Relaxed structures from a DFT study of interstitial O near the interface of amorphous HfO2 on amorphous In3GaZn2O8

They can include metastable forms and reference structures, such as a clean host or a free molecule. Learned potentials proposed many of the starting structures, and made any amorphous part.

A periodic cell (Ga10Hf40In30O161Zn20), relaxed in r2SCAN:
261
Lattice="11 0 0 0 11 0 0 0 26.6804" pbc="T T T"
In 1.735 9.247 0.272
O 4.348 5.749 0.357
O 5.071 0.026 0.537
O 3.498 8.27 0.735
Ga 0.84 4.091 0.751
In 9.633 1.846 0.946
O 10.517 5.402 0.946
Zn 5.066 1.886 1.111
O 0.426 7.778 1.132
O 7.014 5.301 1.433
Zn 6.912 7.39 1.425
O 7.412 9.666 1.473
O 8.861 7.352 1.594
In 9.612 9.401 1.802
O 0.584 2.613 1.913
O 0.698 10.214 1.903
In 1.881 0.955 1.976
O 1.946 5.052 1.998
In 4.872 9.517 1.974
In 3.656 6.514 2.133
Zn 7.219 0.426 2.277
O 3.566 2.161 2.431
In 8.886 5.268 2.356
Ga 0.732 6.451 2.422
O 9.23 0.418 2.479
O 6.438 2.283 2.513
Zn 5.928 4.128 2.464
O 9.146 3.202 2.767
O 5.395 7.613 2.761
O 3.125 10.411 2.936
Zn 3.025 3.802 3.302
O 2.112 7.344 3.31
O 4.601 5.023 3.479
O 5.783 10.721 3.547
O 10.505 5.929 3.687
In 1.528 9.256 3.707
Zn 4.232 0.858 3.84
O 10.257 9.094 3.893
Zn 7.754 2.441 3.975
In 10.991 3.381 3.988
O 7.879 5.623 4.245
O 0.686 1.275 4.261
In 9.938 0.132 4.517
In 5.768 6.582 4.67
In 9.233 7.38 4.677
O 1.851 3.94 4.796
O 7.999 0.695 4.947
O 7.277 8.101 4.878
In 6.631 9.949 5.325
O 3.486 1.351 5.49
O 9.776 3.647 5.639
O 7.034 3.099 5.68
O 3.832 6.915 5.674
O 1.84 9.304 5.761
Ga 8.073 4.651 5.861
In 1.527 1.167 6.229
In 2.6 5.269 6.216
O 4.734 9.713 6.329
O 6.304 5.513 6.371
O 10.65 0.043 6.517
Ga 3.346 8.47 6.523
O 9.885 7.945 6.559
Ga 4.243 0.415 6.902
Zn 5.48 3.592 6.871
In 7.612 1.432 6.961
Zn 0.309 9.175 6.975
O 7.452 10.357 7.206
O 5.551 1.573 7.414
O 8.81 5.316 7.447
O 3.807 4.236 7.502
O 0.994 5.537 7.455
In 10.563 3.979 7.663
O 2.715 0.302 7.895
O 0.838 2.261 7.918
Ga 9.125 7.056 7.938
O 9.063 2.325 8.083
Zn 6.34 6.063 8.18
O 2.833 8.091 8.259
In 10.298 0.577 8.559
O 7.517 7.556 8.748
O 6.317 4.077 8.802
O 0.482 9.76 8.856
Zn 1.452 6.723 8.954
In 7.011 9.674 9.093
O 10.401 7.019 9.278
Zn 5.402 1.307 9.422
Zn 2.114 1.936 9.35
In 2.624 9.796 9.512
In 4.296 4.455 9.558
O 4.96 10.373 9.588
O 7.27 1.19 9.704
In 8 3.348 9.75
O 9.038 10.024 9.725
O 10.027 4.234 9.793
O 5.253 6.429 9.824
O 3.97 2.434 9.882
O 2.625 5.641 10.215
Ga 10.493 8.793 10.244
O 10.415 1.194 10.516
O 2.297 0.448 10.735
O 1.334 8.019 10.694
Ga 9.777 5.899 10.765
In 6.986 7.062 11.009
In 3.724 7.199 11.085
O 1.631 2.95 11.175
O 7.981 5.252 11.158
O 6.645 9.099 11.175
In 8.516 0.552 11.252
O 9.146 7.651 11.321
In 10.586 3.022 11.594
O 3.538 9.157 11.594
Ga 5.14 10.125 11.561
Zn 0.747 0.373 11.839
O 8.477 2.681 11.763
In 3.542 1.912 11.927
O 4.036 4.073 12.066
In 2.009 4.782 12.085
O 10.778 9.684 12.059
O 5.42 0.885 12.233
O 10.85 5.236 12.16
O 5.36 6.771 12.532
In 1.317 8.343 12.771
Zn 8.023 4.206 12.889
In 9.107 8.785 13.091
O 8.068 10.704 13.061
O 10.796 1.483 13.152
Ga 4.954 5.107 13.242
O 2.552 6.58 13.169
O 2.592 0.984 13.564
O 5.202 9.852 13.687
O 6.362 4.082 13.766
O 1.2 3.899 13.923
O 10.685 7.494 13.861
O 7.691 7.673 14.035
Zn 5.838 8.034 13.997
Hf 6.346 0.419 14.22
Hf 10.946 5.569 14.344
Zn 3.362 10.36 14.33
O 9.188 4.552 14.388
O 2.22 8.776 14.637
Zn 9.755 0.697 14.677
Hf 1.162 2.017 14.683
O 4.285 5.293 14.979
O 5.168 1.927 15.088
Hf 3.084 6.987 15.317
O 8.059 0.429 15.424
O 0.444 10.921 15.401
Zn 8.268 6.738 15.561
O 10.425 2.417 15.665
Hf 5.781 3.892 15.735
O 4.845 7.976 15.676
O 1.459 5.863 15.791
O 2.453 2.385 16.214
O 9.965 5.961 16.221
O 5.828 10.775 16.186
O 6.918 5.456 16.321
O 3.095 10.71 16.292
O 7.453 2.81 16.362
Hf 9.238 3.854 16.419
Hf 1.338 9.72 16.693
Hf 4.301 1.213 16.84
O 7.603 8.014 16.997
O 2.37 7.821 17.199
Hf 5.749 8.96 17.196
Hf 7.766 0.946 17.33
O 4.63 3.449 17.343
O 10.715 8.303 17.402
O 0.136 4.17 17.578
Hf 0.602 6.444 17.596
O 9.398 10.707 17.772
Hf 2.045 3.392 17.876
O 9.268 2.152 18.183
O 8.59 4.649 18.191
O 5.915 1.284 18.306
Hf 6.98 5.971 18.299
O 5.263 7.388 18.413
Hf 8.916 8.772 18.376
O 1.285 10.708 18.477
O 4.457 9.924 18.556
O 7.161 10.015 18.564
O 3.35 1.923 18.673
O 2.18 5.248 18.707
O 0.912 2.223 19.088
Hf 10.525 0.702 19.162
Hf 5.216 2.988 19.446
Hf 10.042 3.772 19.418
O 5.958 4.798 19.393
O 8.246 7.051 19.383
O 10.692 5.976 19.493
Hf 3.684 8.183 19.492
O 1.604 7.816 19.851
O 10.312 9.537 19.902
Hf 2.503 0.729 20.111
Hf 5.905 10.743 20.072
O 6.849 2.406 20.453
O 9.122 8.951 20.528
Hf 1.541 5.828 20.639
O 4.512 1.081 20.73
O 9.821 2.011 20.663
O 8.73 4.584 20.745
O 3.685 6.554 20.686
O 5.107 9.027 20.92
O 2.783 9.813 20.86
O 0.638 0.26 20.994
O 0.493 4.042 21.021
Hf 9.27 6.466 21.131
O 4.32 3.692 21.171
Hf 0.865 9.118 21.328
O 7.209 10.732 21.54
O 2.303 1.98 21.731
Hf 7.507 3.471 21.936
O 0.134 7.035 21.896
Hf 0.306 2.199 22.077
O 7.871 7.587 22.075
Hf 4.433 5.483 22.248
O 6.438 5.162 22.423
O 2.275 5.641 22.536
Hf 8.267 9.511 22.597
Hf 4.162 2.166 22.678
Hf 3.997 9.155 22.671
O 10.309 9.441 22.811
O 2.075 8.545 22.903
O 4.229 0.064 23.145
O 8.923 5.469 23.092
O 6.215 2.356 23.226
O 8.935 2.647 23.223
O 4.897 7.374 23.315
O 0.618 0.705 23.724
O 4.043 4.053 23.651
O 0.452 3.288 23.816
Hf 7.267 6.587 23.826
Hf 1.367 6.84 23.847
O 8.655 10.929 24.218
O 7.409 8.646 24.274
Hf 9.724 4.242 24.532
Hf 7.558 1.69 24.635
O 3.228 1.852 24.587
Hf 10.528 10.271 24.706
O 6.162 0.19 24.934
O 3.821 9.215 24.885
O 5.767 5.767 25.032
O 10.967 5.904 24.956
O 2.838 6.303 25.051
O 0.605 8.509 25.243
Hf 4.154 0.145 25.298
Hf 1.183 1.926 25.264
O 8.052 3.496 25.448
O 8.43 6.221 25.528
Hf 3.888 4.315 25.623
Hf 4.515 7.373 25.624
Hf 7.323 9.892 26.064
O 10.868 0.601 26.206
O 10.604 3.156 26.198
O 9.328 9.171 26.245
O 2.184 3.524 26.3
Zn 6.802 4.666 26.314
O 5.309 3.147 26.381
Hf 10.043 7.116 26.375
O 2.398 0.303 26.52
O 6.095 8.277 26.531
O 7.966 0.965 26.613

A periodic cell (Ga10Hf40In30O161Zn20), relaxed in r2SCAN:
261
Lattice="11 0 0 0 11 0 0 0 26.6804" pbc="T T T"
O 4.396 5.769 0.324
In 1.741 9.25 0.278
O 5.066 0.033 0.543
O 3.499 8.271 0.733
Ga 0.824 4.083 0.766
O 10.515 5.4 0.939
In 9.609 1.842 0.959
Zn 5.055 1.891 1.121
O 0.437 7.772 1.139
O 7.022 5.301 1.401
Zn 6.915 7.392 1.415
O 7.415 9.672 1.473
O 8.863 7.35 1.589
In 9.609 9.395 1.802
O 0.575 2.616 1.933
O 0.693 10.205 1.911
In 1.864 0.953 2.017
O 1.96 5.059 1.978
In 4.866 9.515 1.972
In 3.668 6.517 2.106
Zn 7.212 0.424 2.289
In 8.884 5.268 2.345
O 3.558 2.159 2.44
Zn 5.943 4.132 2.442
Ga 0.745 6.448 2.429
O 9.226 0.411 2.483
O 6.431 2.282 2.516
O 9.135 3.201 2.763
O 5.401 7.613 2.753
O 3.122 10.406 2.944
Zn 3.031 3.81 3.301
O 2.128 7.337 3.31
O 4.609 5.024 3.453
O 5.778 10.714 3.548
O 10.508 5.919 3.68
In 1.527 9.243 3.709
Zn 4.233 0.855 3.844
O 10.253 9.084 3.892
Zn 7.75 2.441 3.977
In 10.986 3.379 3.99
O 7.877 5.618 4.233
O 0.687 1.264 4.255
In 9.934 0.123 4.517
In 5.762 6.58 4.661
In 9.229 7.372 4.672
O 1.848 3.95 4.785
O 7.995 0.691 4.944
O 7.274 8.094 4.875
In 6.63 9.942 5.324
O 3.483 1.348 5.491
O 9.767 3.639 5.633
O 7.028 3.094 5.678
O 3.83 6.91 5.671
O 1.838 9.299 5.761
Ga 8.064 4.648 5.854
In 1.525 1.153 6.227
In 2.594 5.269 6.216
O 4.731 9.708 6.326
O 6.299 5.509 6.361
O 10.647 0.035 6.512
Ga 3.345 8.465 6.521
O 9.883 7.938 6.552
Ga 4.241 0.409 6.902
Zn 5.474 3.586 6.864
In 7.608 1.427 6.96
Zn 0.306 9.166 6.973
O 7.45 10.352 7.203
O 5.548 1.57 7.41
O 8.806 5.313 7.436
O 3.803 4.232 7.496
O 0.986 5.532 7.454
In 10.556 3.973 7.659
O 2.711 0.295 7.891
O 0.834 2.256 7.907
Ga 9.119 7.053 7.931
O 9.061 2.321 8.076
Zn 6.341 6.057 8.173
O 2.83 8.084 8.255
In 10.29 0.571 8.552
O 7.511 7.548 8.739
O 6.316 4.075 8.792
O 0.476 9.756 8.849
Zn 1.443 6.72 8.953
In 7.002 9.658 9.085
Zn 2.109 1.933 9.341
O 10.389 7.017 9.274
Zn 5.402 1.298 9.418
In 2.619 9.791 9.507
In 4.298 4.451 9.55
O 4.958 10.369 9.579
O 7.271 1.195 9.697
In 7.992 3.341 9.749
O 9.029 10.019 9.712
O 10.013 4.231 9.785
O 5.253 6.421 9.824
O 3.969 2.431 9.869
O 2.627 5.636 10.204
Ga 10.481 8.79 10.235
O 10.407 1.195 10.505
O 2.29 0.446 10.724
O 1.326 8.01 10.679
Ga 9.764 5.896 10.76
In 6.972 7.05 11.02
In 3.72 7.195 11.075
In 8.513 0.544 11.245
O 1.629 2.947 11.157
O 7.972 5.243 11.165
O 6.634 9.085 11.16
O 9.129 7.644 11.317
In 10.581 3.022 11.582
O 3.529 9.153 11.572
Ga 5.137 10.112 11.56
Zn 0.738 0.371 11.826
O 8.469 2.674 11.765
In 3.549 1.908 11.907
O 10.763 9.683 12.038
O 4.049 4.068 12.068
In 2.013 4.772 12.068
O 10.847 5.228 12.143
O 5.428 0.881 12.21
O 5.333 6.781 12.544
In 1.305 8.346 12.75
Zn 8.024 4.191 12.899
O 8.054 10.679 13.04
O 10.799 1.497 13.138
In 9.092 8.778 13.086
O 2.508 6.559 13.174
Ga 4.941 5.112 13.259
O 2.621 0.98 13.542
O 5.197 9.848 13.672
O 6.383 4.157 13.814
O 10.673 7.492 13.836
O 1.219 3.905 13.906
Zn 5.797 8.031 14.033
O 7.661 7.699 14.057
Hf 6.351 0.435 14.186
Hf 10.956 5.569 14.316
Zn 3.367 10.354 14.324
O 9.224 4.517 14.385
Hf 1.195 2.017 14.648
O 2.232 8.781 14.581
Zn 9.791 0.716 14.691
O 4.275 5.314 14.994
O 5.229 1.957 15.076
Hf 3.036 6.993 15.307
O 0.495 10.943 15.327
O 8.062 0.561 15.36
Zn 8.24 6.788 15.588
O 10.489 2.423 15.705
O 4.806 7.981 15.735
Hf 5.795 3.948 15.781
O 1.418 5.854 15.809
O 2.507 2.31 16.159
O 9.941 5.991 16.187
O 5.874 10.776 16.161
O 3.134 10.653 16.303
O 7.483 2.894 16.391
Hf 9.29 3.865 16.416
O 6.903 5.523 16.41
Hf 1.327 9.769 16.687
Hf 4.31 1.216 16.801
O 2.216 7.816 17.109
O 7.601 8.026 17.058
O 10.58 8.376 17.174
Hf 5.776 8.99 17.197
Hf 7.767 0.997 17.29
O 4.601 3.424 17.318
Hf 0.472 6.58 17.54
O 0.184 4.196 17.577
O 9.458 10.777 17.621
Hf 1.984 3.266 17.858
O 9.225 2.16 18.23
O 8.712 4.727 18.191
O 5.899 1.351 18.268
Hf 7.144 6.035 18.362
Hf 8.972 8.921 18.354
O 1.228 10.784 18.438
O 5.431 7.427 18.517
O 7.221 10.139 18.546
O 3.316 1.816 18.627
O 4.563 9.941 18.596
O 2.537 4.726 19.047
Hf 10.429 0.611 19.228
O 0.839 2.21 19.162
O 6.074 4.752 19.312
Hf 5.11 3.057 19.406
Hf 10.091 3.711 19.424
O 0.806 8.191 19.369
O 10.877 5.814 19.511
O 8.495 7.199 19.451
Hf 3.99 8.222 19.678
O 1.957 7.462 19.852
O 9.861 9.669 20.048
Hf 2.457 0.697 20.108
Hf 5.985 10.961 20.061
O 6.725 2.261 20.432
O 4.432 1.085 20.743
O 9.748 1.974 20.709
O 8.707 4.526 20.711
Hf 1.661 5.52 20.672
O 3.9 6.566 20.806
O 2.708 9.746 20.786
O 0.603 0.219 21.022
O 5.173 9.176 21.047
Hf 9.397 6.346 21.15
O 4.383 3.725 21.23
O 0.395 3.98 21.164
Hf 0.67 9.119 21.242
O 7.344 10.764 21.46
O 2.253 1.979 21.739
Hf 7.484 3.367 21.865
O 0.183 7.008 21.877
O 8.073 7.612 22.039
Hf 0.238 2.122 22.122
O 6.529 5.15 22.408
Hf 4.521 5.512 22.39
O 2.328 5.609 22.571
Hf 8.235 9.529 22.627
Hf 4.109 2.177 22.675
Hf 3.895 9.201 22.699
O 10.244 9.41 22.809
O 1.969 8.599 22.876
O 9.016 5.463 23.082
O 4.184 0.091 23.165
O 6.203 2.333 23.21
O 8.911 2.631 23.216
O 4.848 7.447 23.343
O 4.059 4.024 23.706
O 0.601 0.664 23.75
Hf 7.369 6.582 23.798
Hf 1.37 6.86 23.807
O 0.434 3.237 23.852
O 8.636 10.924 24.241
O 7.372 8.637 24.255
Hf 9.74 4.227 24.541
Hf 7.537 1.7 24.638
O 3.19 1.85 24.607
Hf 10.512 10.243 24.721
O 6.143 0.187 24.93
O 10.995 5.897 24.948
O 3.751 9.241 24.901
O 5.8 5.807 24.951
O 2.842 6.314 25.048
Hf 4.133 0.164 25.314
Hf 1.165 1.896 25.296
O 0.59 8.495 25.26
O 8.039 3.509 25.437
O 8.461 6.224 25.502
Hf 4.527 7.394 25.584
Hf 3.838 4.323 25.653
Hf 7.312 9.903 26.072
O 10.838 0.567 26.223
O 10.585 3.136 26.222
O 9.307 9.152 26.238
O 2.158 3.506 26.318
Zn 6.763 4.678 26.279
O 5.284 3.164 26.394
Hf 10.076 7.111 26.371
O 2.381 0.314 26.547
O 6.082 8.297 26.535
O 7.941 0.973 26.618

A periodic cell (Ga10Hf40In30O161Zn20, charge +1, net moment 1 μB), relaxed in r2SCAN:
261
Lattice="11 0 0 0 11 0 0 0 26.6804" pbc="T T T"
O 4.424 5.725 0.324
In 1.748 9.219 0.265
O 5.042 0.001 0.516
Ga 0.845 4.062 0.741
O 3.533 8.252 0.7
In 9.622 1.818 0.935
O 10.519 5.37 0.943
Zn 5.051 1.857 1.09
O 0.443 7.75 1.113
O 7.037 5.288 1.409
Zn 6.924 7.38 1.391
O 7.406 9.652 1.424
O 8.874 7.34 1.572
In 9.619 9.378 1.784
O 0.581 2.589 1.905
O 0.705 10.185 1.897
In 1.875 0.935 2
O 1.967 5.036 1.966
In 4.867 9.509 1.974
In 3.679 6.493 2.089
Zn 7.214 0.394 2.27
O 3.564 2.144 2.43
Zn 5.928 4.106 2.402
In 8.892 5.254 2.356
Ga 0.75 6.429 2.411
O 9.225 0.389 2.463
O 6.441 2.256 2.481
O 5.413 7.601 2.73
O 9.146 3.183 2.77
O 3.126 10.393 2.944
Zn 3.035 3.795 3.301
O 2.139 7.327 3.28
O 4.618 5.009 3.446
O 5.786 10.702 3.548
O 10.518 5.92 3.678
In 1.533 9.225 3.71
Zn 4.238 0.847 3.839
O 10.26 9.08 3.887
Zn 7.734 2.431 3.958
In 10.985 3.375 3.989
O 7.892 5.625 4.244
O 0.683 1.268 4.256
In 9.938 0.118 4.508
In 5.767 6.57 4.65
In 9.237 7.372 4.681
O 1.85 3.944 4.788
O 8 0.686 4.939
O 7.274 8.091 4.885
In 6.633 9.939 5.338
O 3.483 1.347 5.487
O 7.03 3.099 5.667
O 9.779 3.652 5.651
O 3.833 6.911 5.678
O 1.839 9.289 5.766
Ga 8.073 4.65 5.858
In 1.522 1.173 6.228
In 2.584 5.274 6.219
O 4.735 9.715 6.347
O 6.298 5.506 6.364
O 10.647 0.048 6.517
Ga 3.349 8.465 6.533
O 9.882 7.946 6.567
Ga 4.244 0.422 6.901
In 7.616 1.444 6.941
Zn 5.476 3.599 6.867
Zn 0.307 9.179 6.98
O 7.456 10.371 7.219
O 5.554 1.581 7.422
O 3.798 4.238 7.503
O 8.797 5.324 7.453
O 0.991 5.542 7.482
In 10.551 3.987 7.675
O 2.716 0.319 7.902
O 0.827 2.266 7.925
Ga 9.116 7.063 7.946
O 9.043 2.332 8.102
Zn 6.341 6.07 8.169
O 2.826 8.098 8.274
In 10.287 0.586 8.559
O 6.308 4.093 8.813
O 7.505 7.572 8.757
O 0.474 9.771 8.865
Zn 1.439 6.733 8.979
In 7.008 9.707 9.109
Zn 2.12 1.942 9.341
O 10.367 7.033 9.31
Zn 5.395 1.324 9.423
In 2.616 9.811 9.512
In 4.282 4.474 9.552
O 4.952 10.388 9.613
O 7.258 1.192 9.749
In 7.98 3.354 9.773
O 10.009 4.253 9.81
O 5.247 6.443 9.83
O 9.033 10.033 9.754
O 3.963 2.454 9.893
O 2.623 5.657 10.249
Ga 10.483 8.806 10.26
O 10.404 1.213 10.516
O 2.289 0.465 10.742
O 1.298 8.02 10.709
Ga 9.764 5.912 10.8
In 6.984 7.082 10.977
In 3.736 7.21 11.101
O 1.633 2.973 11.206
O 7.97 5.265 11.198
O 6.656 9.13 11.206
In 8.518 0.559 11.281
O 9.118 7.659 11.375
In 10.581 3.048 11.575
O 3.512 9.165 11.592
Ga 5.126 10.133 11.576
Zn 0.726 0.386 11.825
O 8.47 2.696 11.795
In 3.528 1.936 11.928
O 4.042 4.094 12.107
In 2.008 4.801 12.125
O 10.762 9.7 12.085
O 10.84 5.253 12.201
O 5.411 0.917 12.252
O 5.398 6.804 12.562
In 1.308 8.355 12.777
Zn 8.046 4.215 12.936
O 10.776 1.521 13.14
In 9.101 8.79 13.135
O 8.119 10.759 13.146
O 2.546 6.605 13.209
Ga 4.973 5.138 13.26
O 2.596 1.005 13.581
O 5.18 9.861 13.644
O 6.392 4.156 13.844
O 10.685 7.516 13.9
O 1.191 3.934 13.977
Zn 5.848 8.062 14.033
Hf 6.31 0.466 14.193
O 7.714 7.895 14.324
Zn 3.356 10.353 14.319
Hf 10.956 5.609 14.398
O 9.199 4.585 14.466
Zn 9.67 0.717 14.618
Hf 1.131 2.016 14.653
O 2.187 8.796 14.663
O 4.271 5.33 14.992
O 5.202 2.001 15.113
Hf 3.086 7.023 15.345
O 0.372 10.961 15.358
O 7.967 0.705 15.452
O 10.388 2.462 15.676
O 4.839 8.013 15.714
Hf 5.738 3.949 15.78
Zn 8.298 6.848 15.766
O 1.453 5.925 15.877
O 5.729 10.762 16.084
O 2.419 2.379 16.184
O 9.97 5.987 16.313
O 3.028 10.731 16.277
O 6.788 5.589 16.39
Hf 9.331 3.898 16.461
O 7.455 3.047 16.563
Hf 1.272 9.762 16.652
Hf 4.233 1.236 16.791
Hf 5.717 9.088 17.212
O 4.496 3.513 17.347
O 2.395 7.873 17.261
O 7.567 8.035 17.301
Hf 7.739 1.099 17.375
O 10.725 8.361 17.408
O 0.128 4.177 17.623
Hf 0.678 6.514 17.72
O 9.44 10.784 17.679
Hf 2.043 3.371 17.86
O 5.836 1.358 18.193
O 9.217 2.284 18.271
Hf 6.665 6.112 18.28
O 8.591 5.024 18.448
O 5.161 7.441 18.397
Hf 9.016 8.973 18.441
O 4.416 9.972 18.53
O 7.129 10.187 18.51
O 1.175 10.687 18.468
O 3.287 1.876 18.637
O 2.262 5.187 18.718
O 0.874 2.204 19.119
O 8.534 6.376 19.105
Hf 10.423 0.691 19.245
Hf 5.119 2.967 19.421
O 5.918 4.765 19.388
Hf 3.575 8.205 19.455
Hf 10.22 3.74 19.557
O 10.841 5.798 19.595
O 1.57 7.66 19.759
Hf 2.432 0.651 20.066
O 10.05 8.263 20.123
Hf 5.881 10.797 20.088
O 9.121 10.144 20.23
O 6.787 2.303 20.364
O 4.443 1.081 20.678
Hf 1.677 5.719 20.697
O 3.72 6.592 20.706
O 9.824 2.005 20.751
O 2.7 9.722 20.757
O 0.542 0.086 20.938
O 8.851 4.478 20.852
O 5.072 9.056 20.856
O 0.626 3.934 21.103
O 4.249 3.679 21.155
Hf 9.434 6.386 21.198
Hf 0.738 8.972 21.261
O 2.261 1.825 21.731
O 6.991 10.756 21.689
O 7.949 7.607 21.833
Hf 7.494 3.362 21.856
O 0.273 6.845 21.991
Hf 0.306 2.1 22.16
Hf 4.499 5.469 22.269
O 6.519 5.111 22.36
Hf 8.274 9.534 22.455
O 2.397 5.588 22.592
Hf 3.973 9.119 22.61
Hf 4.136 2.125 22.661
O 2.046 8.501 22.815
O 10.303 9.321 22.777
O 4.192 0.023 23.103
O 9.027 5.568 23.114
O 6.208 2.3 23.168
O 8.913 2.657 23.216
O 4.942 7.37 23.261
O 0.627 0.64 23.724
O 4.129 4.002 23.651
O 0.448 3.229 23.836
Hf 7.32 6.596 23.755
Hf 1.405 6.809 23.866
O 7.496 8.621 24.139
O 8.675 10.92 24.132
Hf 9.725 4.221 24.544
Hf 7.553 1.663 24.605
O 3.224 1.812 24.566
Hf 10.516 10.204 24.674
O 3.807 9.165 24.834
O 6.158 0.147 24.905
O 0.019 5.848 24.983
O 5.826 5.77 24.952
O 2.889 6.25 25.059
O 0.631 8.464 25.22
Hf 4.148 0.093 25.266
Hf 1.185 1.86 25.294
O 8.055 3.465 25.443
O 8.446 6.19 25.499
Hf 3.885 4.285 25.613
Hf 4.556 7.348 25.585
Hf 7.352 9.864 26.012
O 10.849 0.536 26.184
O 10.602 3.114 26.197
O 9.337 9.131 26.201
O 2.188 3.475 26.291
Zn 6.811 4.675 26.278
O 5.319 3.136 26.378
Hf 10.059 7.075 26.363
O 6.159 8.239 26.439
O 2.389 0.274 26.495
O 7.982 0.92 26.559
